Relaxed point defects in Ba7SrTi8O24 (I4mm)

Each is one defect in a periodic cell, named by the atoms that it adds and removes. Nearby atoms may have rearranged, and its site needn't be the most stable one. Unless it was free, the lattice is the bulk crystal's, which may come from another functional.

One interstitial Co atom (Ba14CoO48Sr2Ti16, charge +4, atomic moments summing to 2.9 μB), loosely relaxed in r2SCAN:
81
Lattice="3.9639 -3.9639 8.1763 -3.9639 3.9639 8.1763 -7.9278 -7.9278 0" pbc="T T T"
Ti -5.974 -5.977 2.042
Ti -1.949 -1.953 2.041
Sr -3.965 -3.962 3.363
O -5.911 -5.908 3.889
O -2.02 -2.017 3.888
Ba 0.001 0 3.99
O -3.97 -5.73 5.931
O -5.733 -3.968 5.93
Co -3.966 -3.963 5.92
O -2.199 -3.959 5.934
O -3.961 -2.197 5.929
O -5.918 -7.912 5.994
O -7.914 -5.916 5.992
O -0.017 -2.011 5.992
O -2.012 -0.014 5.994
Ti -6.068 -6.067 6.135
Ti -1.874 -6.054 6.127
Ti 2.029 -2.029 6.143
Ti -6.056 -1.871 6.123
Ti -1.861 -1.86 6.134
Ti -2.029 2.029 6.144
O -5.91 -2.017 7.947
O -5.933 -5.929 7.953
O -2.021 -5.908 7.951
O -1.999 -1.995 7.953
O 1.975 -1.974 7.966
O -1.977 1.977 7.966
Ba -3.97 -7.92 8.165
Ba -7.921 -3.968 8.164
Ba -0.007 -3.959 8.163
Ba -3.96 -0.006 8.163
Ba 0 0.001 8.182
Ba -3.965 -3.963 8.555
O -3.972 -9.902 10.102
O -5.97 -7.924 10.136
O -1.977 -7.92 10.056
O -7.928 -5.965 10.131
O -0.01 -5.952 10.053
O -9.904 -3.967 10.105
O 1.972 -3.957 10.106
O -7.926 -1.972 10.051
O -0.005 -1.961 10.131
O -5.956 -0.002 10.054
O -1.963 0 10.134
O -3.961 1.976 10.102
O -3.971 -5.971 10.179
O -5.975 -3.963 10.183
O -1.958 -3.959 10.182
O -3.965 -1.954 10.18
Ti -9.893 -5.961 10.275
Ti -5.988 -5.99 10.319
Ti -1.979 -5.947 10.265
Ti -5.946 -1.98 10.266
Ti 1.97 -1.969 10.274
Ti -1.936 -1.938 10.319
O -5.996 -5.991 12.146
O -1.924 -6.004 12.109
O 1.955 -1.955 12.107
O -6.01 -1.918 12.109
O -1.936 -1.932 12.146
O -1.957 1.958 12.107
Ba -3.951 -7.938 12.179
Ba -3.964 -3.962 12.217
Ba 0.01 -3.976 12.179
Ba -7.94 -3.949 12.18
Ba -3.977 0.012 12.18
Sr 0.001 0 12.235
O -5.975 -7.932 14.161
O -7.935 -5.975 14.16
O -3.945 -5.979 14.173
O -1.95 -3.982 14.174
O -5.982 -3.943 14.175
O 0.004 -1.952 14.159
O -3.986 -1.947 14.173
O -1.956 0.006 14.162
Ti -6.011 -6.011 14.31
Ti -1.916 -1.916 14.31
O -5.961 -5.958 16.14
O -1.97 -1.967 16.14
Ba -3.964 -3.963 16.272
Ba -0.001 -0.001 16.346

One interstitial C atom (Ba14CO48Sr2Ti16, charge +2), loosely relaxed in r2SCAN:
81
Lattice="3.9639 -3.9639 8.1763 -3.9639 3.9639 8.1763 -7.9278 -7.9278 0" pbc="T T T"
Ti -6.09 -5.929 2.055
Ti -2.003 -1.838 2.053
C -3.404 -4.523 2.325
O -5.911 -5.864 3.88
O -2.062 -2.017 3.877
Ba 0.003 -0.003 4.043
Sr -4.099 -3.828 4.528
O -5.953 -7.919 5.984
O -7.941 -5.939 5.992
O -3.986 -5.909 5.968
O -2.02 -3.944 5.972
O -0.011 -1.978 5.98
O -1.991 0.01 5.998
Ti -5.949 -9.903 6.128
Ti -9.926 -5.925 6.133
Ti -2.003 -5.921 6.069
O -5.985 -3.955 6.071
O -3.974 -1.944 6.068
Ti -5.972 -5.95 6.162
Ti -5.969 -1.957 6.213
Ti -1.977 -1.952 6.163
O -2 -5.927 7.92
O -5.956 -5.966 8.001
O -5.91 -2.019 8.038
O -1.962 -1.971 8.002
O 1.979 -1.978 7.975
O -2.001 2.002 7.987
Ba -7.935 -7.915 8.1
Ba -3.974 -7.913 8.079
Ba -7.952 -3.973 8.095
Ba -3.907 -4.022 8.123
Ba -0.013 -3.955 8.077
Ba -3.956 0.027 8.095
O -2.032 -7.894 10.015
O -0.028 -5.891 10.011
O -7.761 -1.723 9.992
O -6.203 -0.169 9.992
O -3.982 -9.894 10.115
O -5.969 -7.945 10.101
O -7.952 -5.953 10.1
O -4.007 -5.947 10.117
O -5.963 -4.014 10.08
O -9.862 -3.865 10.1
O -1.98 -3.915 10.12
O 1.967 -3.948 10.118
O -3.913 -1.961 10.078
O 0.017 -1.957 10.099
O -1.971 0.03 10.103
O -4.053 1.939 10.097
Ti -1.901 -6.032 10.241
Ti -5.707 -2.221 10.188
Ti -1.92 1.91 10.237
Ti -5.915 -6.027 10.255
Ti -1.899 -2.023 10.254
Ti 1.926 -1.925 10.267
O -5.911 -2.016 12.019
O -5.989 -5.992 12.088
O -1.931 -5.996 12.086
O -1.935 -1.937 12.089
O 1.938 -1.939 12.088
O -1.971 1.971 12.077
Ba -3.955 -7.914 12.246
Ba -3.907 -4.021 12.235
Ba -0.015 -3.975 12.245
Ba -7.95 -3.947 12.204
Ba -3.981 0.02 12.204
Sr -0.021 0.02 12.295
O -7.938 -5.966 14.137
O -5.979 -3.962 14.123
O -3.969 -1.952 14.12
O -0.008 -1.947 14.149
O -1.965 0.009 14.141
O -5.983 -7.923 14.154
O -3.967 -5.939 14.188
O -1.989 -3.961 14.192
Ti -5.989 -5.954 14.293
Ti -1.971 -1.937 14.292
Ba -4.055 -3.87 16.053
O -5.956 -5.931 16.152
O -1.994 -1.972 16.153
Ba -0.005 0.004 16.294

One interstitial C atom (Ba14CO48Sr2Ti16, charge +4), loosely relaxed in r2SCAN:
81
Lattice="3.9639 -3.9639 8.1763 -3.9639 3.9639 8.1763 -7.9278 -7.9278 0" pbc="T T T"
Ti -1.949 -1.926 2.031
Ti -5.942 -5.936 2.099
Sr -3.963 -3.776 3.533
O -2.036 -2.019 3.914
O -5.933 -5.92 3.955
O -2.02 -5.902 4.003
Ba -0.024 -0.013 3.977
C -3.97 -4.765 5.907
O -5.122 -4.185 5.87
O -2.818 -4.184 5.883
O -6.018 -7.954 5.997
O -3.972 -6.051 5.984
O -7.932 -5.831 5.989
O -7.853 -2.097 5.977
O -0.056 -2.096 5.983
O -3.959 -1.796 5.969
O -1.919 0.048 6.003
Ti -6.15 -6.146 6.118
Ti -1.785 -6.138 6.119
Ti 1.954 -2.044 6.145
Ti -5.888 -1.783 6.096
Ti -2.05 -1.772 6.097
Ti -9.973 -5.862 6.16
O -5.954 -5.912 7.924
O -1.997 -5.904 7.932
O -5.917 -2.021 7.917
O -2.014 -2.01 7.924
O -9.913 -5.917 7.984
O 1.962 -1.975 7.975
Ba -7.888 -0.034 8.137
Ba -3.96 -11.845 8.178
Ba -3.965 -7.948 8.167
Ba -7.919 -3.928 8.184
Ba -0.009 -3.925 8.179
Ba -3.97 0.023 8.19
Ba -0.036 -0.02 8.176
Ba -3.977 -3.848 8.444
O -0.015 -5.931 10.036
O -3.969 -9.896 10.121
O -5.956 -7.91 10.102
O -1.976 -7.919 10.082
O -7.933 -5.965 10.111
O -3.967 -5.935 10.115
O -9.892 -3.949 10.127
O 1.965 -3.947 10.121
O -7.929 -1.933 10.141
O -0.016 -1.93 10.12
O -5.961 0.006 10.101
O -1.985 0.014 10.118
O -3.979 2.007 10.114
Ti -1.98 -5.915 10.217
O -5.979 -3.938 10.176
O -1.972 -3.946 10.16
O -3.983 -1.942 10.193
Ti -5.948 -9.859 10.274
Ti -5.965 -5.963 10.274
Ti -9.876 -5.933 10.262
Ti -5.955 -1.956 10.335
Ti -1.941 -1.911 10.319
O -5.98 -9.852 12.102
O -9.884 -5.969 12.097
O -5.977 -5.983 12.101
O -1.924 -5.999 12.092
O -1.938 -1.914 12.14
Sr -7.922 -7.884 12.243
Ba -3.96 -7.902 12.156
Ba -7.935 -4.009 12.173
Ba -3.931 -3.991 12.187
Ba 0.006 -3.917 12.153
Ba -3.961 0.04 12.165
O -5.996 -7.927 14.155
O -7.919 -5.939 14.17
O -5.875 -3.985 14.178
O -2.036 -3.917 14.182
O 0.003 -1.969 14.177
O -3.963 -1.872 14.176
O -1.926 0.004 14.163
Ti -5.959 -6.014 14.32
Ti -1.908 -1.896 14.332
O -5.929 -5.951 16.148
O -1.967 -1.948 16.165

One interstitial C atom (Ba14CO48Sr2Ti16), loosely relaxed in r2SCAN:
81
Lattice="3.9639 -3.9639 8.1763 -3.9639 3.9639 8.1763 -7.9278 -7.9278 0" pbc="T T T"
Ti -1.984 -1.992 2.026
Ti -6.122 -5.918 2.089
O -3.799 -5.713 2.791
O -2.032 -2.038 3.877
O -6.101 -5.982 3.963
Ba -0.044 -0.034 4.016
Sr -3.997 -3.768 4.201
O -3.982 -5.923 5.895
O -5.922 -3.956 5.945
O -5.952 -7.938 5.981
Ti -5.936 -5.984 6.044
Ti -1.987 -5.977 5.985
O -7.973 -5.947 5.985
O -2.02 -3.95 5.968
O -3.947 -1.982 5.955
O -0.008 -1.998 5.96
O -1.997 0.003 5.971
Ti -5.957 -2.007 6.124
Ti -1.997 -2.019 6.125
Ti 1.968 -2.036 6.118
Ti -2.003 1.948 6.098
O -5.951 -5.951 7.942
O -5.862 -1.999 7.934
O -2.003 -5.971 7.975
Ba -7.93 -4.062 7.99
O -1.975 -1.997 7.972
O 1.957 -2.006 7.963
O -2.012 1.973 7.966
Ba -3.981 -7.917 8.082
Ba -3.96 -4.012 8.097
Ba -0.022 -4.004 8.085
Ba -3.96 -0.009 8.087
Ba -0.003 -0.007 8.071
C -7.98 -2.039 9.774
O -4.034 -9.952 10.041
O -5.99 -7.958 10.07
O -1.988 -8.011 10.088
O -7.951 -5.995 10.057
O -4.007 -5.978 10.087
O -0.015 -6.033 10.069
O -9.883 -3.988 10.112
O -6.02 -3.963 10.114
O -1.969 -4.028 10.088
O 1.942 -4.013 10.087
O -3.916 -2.027 10.058
O -0.01 -2.006 10.06
O -5.935 -0.053 10.062
O -1.972 -0.04 10.076
O -3.973 1.956 10.096
Ti -5.964 -5.962 10.204
Ti -9.886 -5.932 10.212
Ti -1.949 -5.935 10.171
Ti -5.867 -1.963 10.205
Ti 1.91 -1.958 10.208
Ti -1.974 -1.937 10.214
O -6.007 -6.001 12.046
O -1.95 -6 12.044
O -1.946 -1.962 12.066
O 1.926 -1.963 12.054
O -1.955 1.926 12.059
Ba -3.997 -7.918 12.193
Ba -3.945 -4.002 12.175
Ba -0.011 -3.965 12.182
O -5.734 -2.022 12.229
Ba -3.957 -0.008 12.189
Ba -7.939 -4.069 12.257
Sr -0.011 -0.014 12.255
O -5.992 -7.933 14.117
O -7.959 -5.994 14.119
O -1.977 -3.965 14.142
O -0.009 -1.959 14.12
O -1.96 -0.005 14.136
O -3.97 -5.964 14.169
O -5.968 -3.983 14.161
O -3.924 -1.978 14.213
Ti -5.985 -5.996 14.298
Ti -1.982 -2.006 14.281
O -6.049 -5.978 16.105
Ba -3.991 -3.916 16.173
O -1.964 -2.004 16.153
Ba -0.023 -0.033 16.277

One interstitial C atom (Ba14CO48Sr2Ti16, charge -2), loosely relaxed in r2SCAN:
81
Lattice="3.9639 -3.9639 8.1763 -3.9639 3.9639 8.1763 -7.9278 -7.9278 0" pbc="T T T"
Ti -5.96 -5.941 1.902
Ti -2.012 -2.015 2.075
Ba -3.985 -7.794 3.935
O -2.018 -2.002 3.936
Ba -7.95 -7.879 4.018
O -5.908 -5.858 4.008
Sr -4.007 -3.974 4.088
O -5.954 -7.861 5.982
Ti -5.958 -5.959 6.04
O -7.932 -5.898 6.025
O -3.947 -5.868 5.982
O -5.919 -3.897 6.004
O -2.006 -3.928 5.996
O -3.961 -1.974 6
Ti 2 -1.998 5.987
O -1.993 0.023 6.017
Ti -2.009 2.001 6.045
Ti -2.005 -5.942 6.11
Ti -5.954 -1.985 6.144
Ti -1.985 -1.989 6.142
O -0.036 -1.958 6.07
C -4.009 -9.881 6.472
O -9.917 -5.929 8.027
O -5.946 -5.909 8.01
O -1.969 -5.918 7.99
O -2.004 -1.962 8.03
O -5.931 -1.946 8.033
Ba -7.929 -7.895 8.085
Ba -7.936 -3.964 8.09
Ba -3.981 -3.956 8.113
Ba -0.006 -3.948 8.104
Ba -3.96 0.022 8.104
Ba -3.983 -7.839 8.165
O 1.889 -1.959 8.204
O -9.815 -1.947 8.206
Ba -3.96 3.909 8.158
O -3.958 -9.863 10.138
O -1.953 -7.865 10.144
O -3.911 -5.885 10.09
O 0.012 -5.921 10.109
O -9.903 -3.922 10.141
O -5.946 -3.9 10.107
O -1.961 -3.915 10.111
O 1.98 -3.937 10.146
Ti 1.962 -2.006 10.073
O -3.947 -1.931 10.117
O -0.017 -1.94 10.145
O -5.952 0.043 10.102
O -1.949 0.042 10.124
O -3.982 1.982 10.11
O -5.965 -7.869 10.153
Ti -5.965 -5.955 10.224
O -7.918 -5.918 10.174
Ti -5.976 -1.966 10.219
Ti -1.995 -2 10.215
O -7.892 -1.898 10.155
Ti -1.996 1.958 10.217
Ti -1.987 -5.97 10.253
O -5.774 -5.897 12.055
O -1.948 -5.938 12.112
O -5.957 -1.912 12.102
O -1.961 -1.94 12.094
Sr 0.016 -0.206 12.071
O -2.101 2.005 12.086
O -5.982 -9.864 12.182
Ba -3.961 -7.946 12.196
Ba 0.012 -3.955 12.213
Ba -3.948 -3.934 12.206
Ba -3.981 0.008 12.213
O -7.836 -6.097 13.333
O -1.974 -0.007 14.149
O -5.955 -7.894 14.185
Ti -5.974 -5.951 14.174
O -3.936 -5.907 14.233
O -5.985 -3.924 14.157
O -1.964 -3.931 14.179
O -3.967 -1.963 14.174
O 0.002 -1.937 14.167
Ti -1.989 -1.953 14.296
O -1.996 -1.957 16.178
Ba -3.97 -3.951 16.275

One interstitial C atom (Ba14CO48Sr2Ti16, charge -1, atomic moments summing to 0.7 μB), loosely relaxed in r2SCAN:
81
Lattice="3.9639 -3.9639 8.1763 -3.9639 3.9639 8.1763 -7.9278 -7.9278 0" pbc="T T T"
Ti -1.974 -2.003 2.027
Ti -6.034 -5.915 2.065
O -3.818 -5.724 2.818
O -2.031 -2.034 3.886
O -6.095 -5.982 3.978
Ba -0.034 -0.03 4.003
Sr -3.994 -3.779 4.176
O -3.976 -5.924 5.913
O -5.92 -3.958 5.943
O -5.948 -7.943 5.979
O -7.972 -5.959 5.982
Ti -5.94 -5.978 6.026
Ti -1.992 -5.969 5.976
O -2.019 -3.952 5.973
O -3.948 -1.981 5.957
O -0.007 -1.999 5.96
O -1.998 -0.002 5.97
Ti -5.958 -2.003 6.118
Ti -1.996 -2.013 6.116
Ti 1.974 -2.031 6.106
Ti -2.002 1.953 6.096
O -5.952 -5.955 7.939
O -5.866 -2.002 7.937
O -2 -5.965 7.995
Ba -7.93 -4.061 8.007
O -1.975 -1.995 7.967
O 1.96 -2.007 7.959
O -2.014 1.965 7.968
Ba -3.979 -7.915 8.08
Ba -3.961 -4.008 8.102
Ba -0.022 -4 8.092
Ba -3.963 -0.016 8.096
Ba 0.001 -0.008 8.08
C -7.997 -2.048 9.733
O -4.024 -9.942 10.036
O -5.989 -7.959 10.07
O -2.013 -7.963 10.108
O -7.951 -5.991 10.065
O -4.01 -5.977 10.086
O -0.017 -6.017 10.079
O -9.949 -4.029 10.121
O -5.985 -3.983 10.124
O -1.975 -4.007 10.089
O 1.948 -4.009 10.086
O -3.927 -2.017 10.064
O -0.007 -2.002 10.064
O -5.943 -0.035 10.066
O -1.972 -0.041 10.075
O -3.991 1.935 10.095
Ti -5.951 -5.956 10.204
Ti -1.946 -5.955 10.167
Ti -9.887 -5.936 10.215
Ti -5.939 -1.966 10.192
Ti -1.985 -1.954 10.213
Ti 1.945 -1.966 10.203
O -6.004 -6.009 12.054
O -1.953 -5.984 12.054
O -1.947 -1.962 12.075
O 1.934 -1.964 12.058
O -1.958 1.916 12.068
Ba -3.985 -7.924 12.182
Ba -7.936 -4.054 12.231
Ba -3.949 -3.997 12.168
Ba -0.009 -3.964 12.171
O -5.745 -2.016 12.249
Ba -3.959 -0.012 12.177
Sr -0.006 -0.019 12.235
O -5.989 -7.939 14.122
O -7.957 -5.998 14.116
O -1.975 -3.966 14.148
O -0.005 -1.962 14.12
O -1.956 -0.007 14.138
O -3.97 -5.966 14.169
O -5.966 -3.988 14.163
O -3.918 -1.964 14.207
Ti -5.983 -5.989 14.292
Ti -1.986 -2 14.279
O -6.056 -5.979 16.106
Ba -3.994 -3.914 16.188
O -1.963 -1.997 16.154
Ba -0.021 -0.03 16.283

One interstitial C atom (Ba14CO48Sr2Ti16, charge +1, atomic moments summing to 0.8 μB), loosely relaxed in r2SCAN:
81
Lattice="3.9639 -3.9639 8.1763 -3.9639 3.9639 8.1763 -7.9278 -7.9278 0" pbc="T T T"
Ti -6.16 -5.958 2.031
Ti -2.03 -2.037 2.06
C -3.907 -5.289 2.448
O -5.978 -5.927 3.893
O -2.034 -2.007 3.908
Ba -0.031 -0.025 4.033
Sr -3.983 -3.75 4.371
O -3.952 -5.883 5.926
O -5.929 -7.904 5.981
O -7.914 -5.926 5.961
O -5.916 -3.918 6
O -2.003 -3.925 5.989
O 0.006 -1.964 5.998
O -1.975 0.018 5.992
Ti -5.964 -5.951 6.088
Ti -2.017 -5.915 6.079
Ti 1.981 -1.985 6.133
O -3.954 -1.935 6.053
Ti -2.025 2.004 6.099
Ti -5.967 -1.96 6.193
Ti -1.974 -1.947 6.176
O -1.992 -5.912 7.949
O -5.95 -9.892 7.98
O -9.919 -5.928 7.96
O -5.933 -5.929 7.951
Ba -7.934 -4.074 8.003
O -5.931 -1.958 8.035
O -1.961 -1.954 8.015
Ba -7.921 -7.895 8.108
Ba -3.997 -7.884 8.091
Ba -3.946 -3.981 8.137
Ba -0.006 -3.961 8.112
Ba -3.946 0.046 8.104
O -7.935 -2.167 9.756
O -2.033 -7.897 10.019
O -5.895 0.039 10.029
O -4.015 -9.871 10.101
O -5.963 -7.889 10.104
O 0.004 -5.953 10.076
O -7.915 -5.904 10.09
O -3.955 -5.917 10.111
O -9.915 -3.902 10.1
O -5.921 -3.915 10.115
O -1.953 -3.911 10.12
O 1.961 -3.908 10.115
O -3.904 -1.932 10.111
O 0.004 -1.92 10.099
O -1.944 0.045 10.111
O -3.945 2.016 10.113
Ti -1.985 -5.998 10.237
Ti -5.742 -2.01 10.23
Ti -1.991 1.954 10.248
Ti -5.974 -5.978 10.251
Ti -1.917 -1.989 10.256
Ti 1.904 -1.993 10.254
O -5.994 -9.856 12.094
O -5.981 -5.957 12.094
O -1.936 -5.977 12.085
O -9.871 -5.948 12.093
O -5.864 -1.997 12.113
O -1.928 -1.924 12.096
Ba -3.979 -7.894 12.219
Ba -7.929 -3.989 12.23
Ba -3.937 -3.994 12.221
Ba -0.008 -3.971 12.218
Ba -3.96 0.036 12.22
Sr -7.936 -7.899 12.266
O -7.925 -5.95 14.148
O 0.014 -1.935 14.135
O -1.942 0.029 14.143
O -5.97 -7.906 14.153
O -3.957 -5.929 14.205
O -5.954 -3.954 14.176
O -1.975 -3.943 14.18
O -3.934 -1.944 14.163
Ti -5.981 -5.94 14.326
Ti -1.992 -1.951 14.283
O -1.973 -1.943 16.141
O -5.988 -5.932 16.178
Ba -3.984 -3.857 16.176
Ba -0.029 -0.013 16.293

One interstitial C atom (Ba14CO48Sr2Ti16, charge +3, atomic moments summing to 0.7 μB), relaxed in r2SCAN:
81
Lattice="3.9639 -3.9639 8.1763 -3.9639 3.9639 8.1763 -7.9278 -7.9278 0" pbc="T T T"
Ti -6.132 -5.94 2.054
Ti -1.989 -1.796 2.055
C -3.357 -4.565 2.218
O -5.91 -5.86 3.879
O -2.068 -2.018 3.879
Ba -7.921 -7.931 4.06
Sr -4.11 -3.82 4.492
O -3.987 -5.901 5.945
O -2.031 -3.945 5.949
O -5.947 -7.92 5.988
O -7.938 -5.936 5.996
Ti -2.016 -5.906 6.046
O -0.012 -1.984 5.984
O -1.996 0.006 6.001
Ti -5.951 -9.899 6.137
Ti -9.926 -5.923 6.135
O -5.961 -3.94 6.08
O -3.992 -1.969 6.078
Ti -5.969 -5.954 6.159
Ti -5.971 -1.953 6.231
Ti -1.969 -1.954 6.159
O -2.002 -5.927 7.894
O -5.947 -5.963 7.995
O -1.964 -1.98 7.997
O 1.979 -1.98 7.974
O -2 2 7.991
Ba -7.936 -7.915 8.097
Ba -3.969 -7.908 8.077
Ba -7.962 -3.994 8.086
Ba -3.888 -4.039 8.104
Ba -0.018 -3.961 8.077
O -5.942 -1.987 8.118
Ba -3.935 0.036 8.087
O -1.982 -7.903 10.046
O -0.023 -5.948 10.042
O -7.823 -1.694 10.021
O -6.226 -0.103 10.02
O -3.998 -9.887 10.119
O -5.971 -7.944 10.097
O -7.947 -5.953 10.103
O -3.993 -5.962 10.122
O -5.947 -4.029 10.087
O -9.862 -3.86 10.098
O -1.965 -3.932 10.124
O 1.959 -3.929 10.121
Ti -5.661 -2.266 10.141
O -3.898 -1.979 10.085
O 0.016 -1.956 10.095
O -1.973 0.023 10.106
O -4.064 1.937 10.096
Ti -1.907 1.905 10.237
Ti -5.908 -6.048 10.259
Ti -1.909 -6.022 10.263
Ti -1.881 -2.025 10.259
Ti 1.918 -1.918 10.275
O -5.977 -1.952 11.955
O -5.983 -6.002 12.089
O -1.934 -5.994 12.106
O -1.926 -1.944 12.09
O 1.932 -1.933 12.093
O -1.97 1.97 12.074
Ba -7.953 -3.961 12.209
Ba -3.903 -4.023 12.24
Ba -3.966 0.023 12.207
Ba -3.956 -7.914 12.262
Ba -0.016 -3.972 12.262
Sr -0.02 0.02 12.304
O -7.935 -5.969 14.141
O -5.977 -3.96 14.1
O -3.974 -1.954 14.095
O -1.964 0.004 14.145
O -5.981 -7.922 14.164
O -3.955 -5.943 14.206
O -1.988 -3.977 14.211
O -0.009 -1.95 14.159
Ti -5.999 -5.954 14.295
Ti -1.967 -1.925 14.294
Ba -4.083 -3.84 16.006
O -5.953 -5.92 16.16
O -2.006 -1.974 16.158
Ba -0.001 0.002 16.287

One interstitial N atom (Ba14NO48Sr2Ti16, charge -1), loosely relaxed in r2SCAN:
81
Lattice="3.9639 -3.9639 8.1763 -3.9639 3.9639 8.1763 -7.9278 -7.9278 0" pbc="T T T"
Ti -1.982 -2.072 2.048
Ti -5.976 -5.934 2.056
O -3.687 -4.963 2.155
O -5.953 -5.899 3.93
O -2.033 -2.032 3.911
Ba -0.022 -0.036 3.999
Sr -4.008 -3.896 4.284
O -5.962 -7.923 5.963
O -7.957 -5.95 5.956
O -3.99 -5.916 5.951
O -2.032 -3.955 5.962
O -5.951 -3.943 6.005
O -3.997 -1.984 6.001
O -0.029 -2.004 5.964
O -2 0 5.96
Ti -5.948 -6.007 6.087
Ti -1.991 -5.988 6.087
Ti 1.995 -2.059 6.09
Ti -5.953 -2.024 6.146
Ti -1.969 -2.026 6.111
Ti -1.994 1.937 6.089
O 1.965 -2.006 7.945
O -1.999 1.96 7.946
O -5.961 -5.979 7.952
O -2.002 -5.959 7.95
O -5.969 -1.971 8.004
O -1.982 -2.011 7.965
Ba -3.989 -7.954 8.094
Ba -7.942 -4.039 8.053
Ba -3.965 -4 8.133
Ba -0.005 -4.002 8.111
Ba -3.93 -0.02 8.08
Ba -0.012 -0.034 8.099
O -2.092 -7.963 10.032
N -8.025 -2.329 10.038
O -4.008 -9.971 10.096
O -5.98 -7.969 10.083
O -7.945 -6 10.074
O -3.98 -5.995 10.093
O -0.001 -6.04 10.07
O -9.947 -4.028 10.1
O -5.909 -4.046 10.092
O -1.964 -4.033 10.097
O 1.94 -3.965 10.091
O -3.94 -2.043 10.086
O -0.02 -1.994 10.078
O -1.987 -0.048 10.086
O -5.644 0.087 10.052
O -3.935 2.031 10.097
Ti -5.958 -5.959 10.222
Ti -1.96 -6.003 10.221
Ti -5.995 -1.984 10.222
Ti -1.997 -1.977 10.223
Ti 1.952 -2.014 10.225
Ti -1.988 1.99 10.232
O -6.005 -6.011 12.079
O -1.954 -6.024 12.074
O -5.947 -2.009 12.09
O -1.96 -1.978 12.08
O 1.924 -1.97 12.086
O -1.961 1.921 12.088
Ba -3.984 -7.938 12.183
Ba -7.942 -4 12.202
Ba -3.972 -4 12.168
Ba -0.015 -4.003 12.174
Ba -3.964 -0.026 12.189
Sr -0.003 -0.025 12.194
O -5.996 -7.935 14.124
O -7.965 -5.995 14.123
O -5.983 -3.963 14.147
O -2 -3.961 14.146
O -3.99 -1.977 14.144
O -0.025 -1.967 14.116
O -1.971 -0.007 14.132
O -3.99 -5.961 14.151
Ti -5.974 -6.01 14.275
Ti -1.96 -2.018 14.27
O -6.021 -5.977 16.109
O -1.985 -1.993 16.124
Ba -4 -3.967 16.186
Ba -0.018 -0.038 16.295

One interstitial N atom (Ba14NO48Sr2Ti16, charge +1), loosely relaxed in r2SCAN:
81
Lattice="3.9639 -3.9639 8.1763 -3.9639 3.9639 8.1763 -7.9278 -7.9278 0" pbc="T T T"
Ti -6.071 -5.923 2.031
Ti -2.002 -1.856 2.032
N -3.23 -4.697 2.379
O -5.882 -5.87 3.863
O -2.061 -2.048 3.864
Ba -7.931 -7.921 4.026
Sr -4.105 -3.825 4.412
O -5.957 -7.919 5.982
O -7.942 -5.939 5.977
O -3.986 -5.906 5.963
O -5.97 -3.967 6.022
O -2.031 -3.953 5.965
O -3.969 -1.965 6.02
O -0.019 -1.979 5.977
O -1.996 0.004 5.982
Ti -5.942 -9.902 6.128
Ti -9.923 -5.917 6.124
Ti -5.956 -5.934 6.146
Ti -1.995 -5.916 6.084
Ti -1.985 -1.958 6.144
Ti -5.962 -1.956 6.195
O -5.958 -5.947 7.989
O -2.011 -5.919 7.961
O -5.896 -2.033 7.982
O -1.982 -1.969 7.989
O 1.974 -1.974 7.98
O -1.996 1.996 7.982
Ba -7.938 -7.912 8.095
Ba -3.981 -7.901 8.092
Ba -7.933 -3.966 8.099
Ba -0.022 -3.945 8.092
Ba -3.959 0.01 8.101
Ba -3.944 -3.981 8.156
O -7.823 -1.81 9.829
O -6.115 -0.102 9.829
O -2.008 -7.901 10.045
O -0.029 -5.917 10.041
O -3.972 -9.889 10.111
O -5.977 -7.935 10.099
O -7.958 -5.957 10.098
O -4.007 -5.953 10.119
O -5.973 -4.005 10.131
O 1.961 -3.955 10.115
O -9.868 -3.889 10.094
O -1.976 -3.924 10.123
O -3.923 -1.957 10.128
O 0.006 -1.953 10.097
O -1.972 0.029 10.101
O -4.043 1.94 10.091
Ti -9.849 -6.002 10.227
Ti -1.914 -6.009 10.224
Ti -5.92 -5.957 10.264
Ti -5.825 -2.103 10.341
Ti -1.971 -2.003 10.263
Ti 1.901 -1.901 10.254
O -5.997 -5.991 12.098
O -1.94 -5.989 12.077
O -1.938 -1.932 12.098
O 1.933 -1.934 12.085
O -1.976 1.976 12.071
Ba -3.967 -7.915 12.227
Ba -7.954 -3.957 12.217
Ba -3.909 -4.015 12.238
Ba -0.013 -3.959 12.227
O -5.818 -2.115 12.186
Ba -3.968 0.028 12.215
Sr -7.945 -7.906 12.288
O -7.953 -5.969 14.132
O -1.967 0.019 14.135
O -5.988 -7.929 14.155
O -3.981 -5.95 14.189
O -5.988 -3.983 14.182
O -1.984 -3.954 14.194
O -3.958 -1.945 14.176
O -0.008 -1.945 14.15
Ti -5.976 -5.939 14.304
Ti -1.973 -1.94 14.304
Ba -4.046 -3.877 16.139
O -5.99 -5.945 16.157
O -1.983 -1.936 16.155
Ba -7.931 -7.922 16.295
